Relaxed point defects in YCsO2 (P63/mmc)

Each is one defect in a periodic cell, named by the atoms that it adds and removes. Nearby atoms may have rearranged, and its site needn't be the most stable one. Unless it was free, the lattice is the bulk crystal's, which may come from another functional.

O in place of one Y atom (Cs18O37Y17, charge -5), relaxed in r2SCAN:
72
Lattice="10.6027 0 0 5.3014 9.1822 0 0 0 13.6562" pbc="T T T"
Y 10.613 6.238 0.032
Y 3.704 6.409 0.174
Y 6.935 6.41 0.16
O 10.622 8.262 1.003
O 3.52 2.092 1.105
O 7.093 2.099 1.116
O 8.862 5.195 1.138
O 12.363 5.195 1.135
O 10.609 2.473 1.219
O 5.331 7.29 1.212
O 5.287 4.739 1.329
O 7.791 8.168 1.312
O 13.47 8.182 1.351
Cs 1.665 0.89 2.945
Cs 8.894 0.931 3.035
Cs 5.282 0.986 3.192
Cs 3.485 4.022 3.297
Cs 7.098 4.042 3.294
Cs 10.597 4.07 3.411
Cs 8.877 7.105 3.436
Cs 12.305 7.101 3.414
Cs 5.272 7.067 3.686
O 3.53 2.013 5.709
O 7.056 2.014 5.707
O 10.592 2.021 5.745
O 5.293 5.056 5.783
O 8.827 5.089 5.772
O 12.361 5.089 5.77
O 7.073 8.126 5.774
O 10.594 8.14 5.75
O 14.11 8.134 5.777
Y 1.754 3.034 6.817
Y 5.294 3.033 6.8
Y 8.834 3.035 6.822
Y 8.821 9.167 6.81
Y 12.368 9.169 6.813
Y 7.069 6.096 6.896
Y 10.595 6.097 6.871
Y 14.119 6.096 6.892
Y 15.896 9.177 6.857
O 1.762 1.009 7.931
O 5.294 0.993 7.911
O 8.827 1.01 7.933
O 3.511 4.052 7.923
O 7.077 4.05 7.925
O 10.597 4.062 7.957
O 5.294 7.125 7.962
O 8.835 7.128 7.976
O 12.358 7.127 7.975
Cs 3.56 2.08 10.193
Cs 7.045 2.078 10.206
Cs 10.607 8.193 10.243
Cs 5.299 5.045 10.286
Cs 10.604 2.048 10.439
Cs 8.795 5.14 10.39
Cs 12.407 5.141 10.393
Cs 14.182 8.209 10.447
Cs 7.022 8.21 10.451
O 5.314 6.816 12.21
O 2.038 1.304 12.304
O 8.589 1.303 12.312
O 5.319 1.107 12.392
O 10.612 4.2 12.443
O 8.874 7.24 12.398
O 12.376 7.243 12.417
O 3.544 4.136 12.495
O 7.075 4.137 12.499
Y 3.563 0.104 13.536
Y 7.079 0.099 13.559
Y 8.842 3.131 13.623
Y 12.383 3.135 13.614
Y 5.31 3.16 13.558

O in place of one Y atom (Cs18O37Y17, charge -4, atomic moments summing to 0.9 μB), relaxed in r2SCAN:
72
Lattice="10.6027 0 0 5.3014 9.1822 0 0 0 13.6562" pbc="T T T"
Y 3.787 6.162 0.212
O 3.504 1.956 1.066
O 7.129 2.075 1.141
O 8.939 5.199 1.05
O 12.373 5.169 1.1
O 7.564 8.177 1.117
O 10.694 8.219 1.057
O 10.641 2.471 1.227
O 13.86 8.067 1.348
O 5.748 6.138 1.448
O 4.708 4.355 1.471
Cs 1.607 0.946 2.901
Cs 5.218 1.085 3.237
Cs 6.938 4.196 3.199
Cs 8.785 1.078 3.259
Cs 8.764 7.171 3.3
Cs 10.488 4.167 3.368
Cs 12.266 7.159 3.357
Cs 3.287 4.02 3.597
Cs 5.175 7.266 3.68
O 3.496 2.067 5.744
O 7.018 2.081 5.698
O 10.555 2.083 5.733
O 8.782 5.153 5.747
O 10.55 8.203 5.726
O 5.229 5.149 5.758
O 12.311 5.161 5.791
O 7.025 8.192 5.763
O 14.064 8.205 5.793
Y 3.485 0.042 6.794
Y 7.024 0.046 6.826
Y 5.265 3.1 6.814
Y 8.79 3.101 6.806
Y 12.305 3.092 6.849
Y 10.552 6.166 6.836
Y 10.554 0.058 6.873
Y 7.029 6.163 6.855
Y 14.075 6.173 6.919
O 1.726 1.065 7.947
O 5.267 1.057 7.912
O 8.789 1.08 7.933
O 3.482 4.119 7.939
O 7.037 4.117 7.92
O 10.555 4.119 7.955
O 5.267 7.189 7.972
O 8.794 7.184 7.969
O 12.311 7.191 7.976
Cs 3.608 2.11 10.164
Cs 7.089 2.09 10.215
Cs 10.668 8.221 10.236
Cs 5.334 5.094 10.295
Cs 8.859 5.124 10.255
Cs 7.081 8.229 10.329
Cs 10.642 2.049 10.435
Cs 12.429 5.152 10.358
Cs 14.242 8.215 10.547
O 2.117 1.29 12.248
O 5.359 6.825 12.346
O 8.981 7.207 12.327
O 5.415 1.052 12.435
O 8.617 1.27 12.353
O 10.664 4.152 12.419
O 3.615 4.123 12.483
O 12.459 7.205 12.471
O 7.083 4.15 12.564
Y 3.596 0.081 13.498
Y 5.359 3.02 13.543
Y 7.225 0.014 13.644
Y 1.84 3.098 13.609
Y 8.917 3.095 13.625
Y 10.729 6.192 13.631
Y 7.211 6.335 13.558
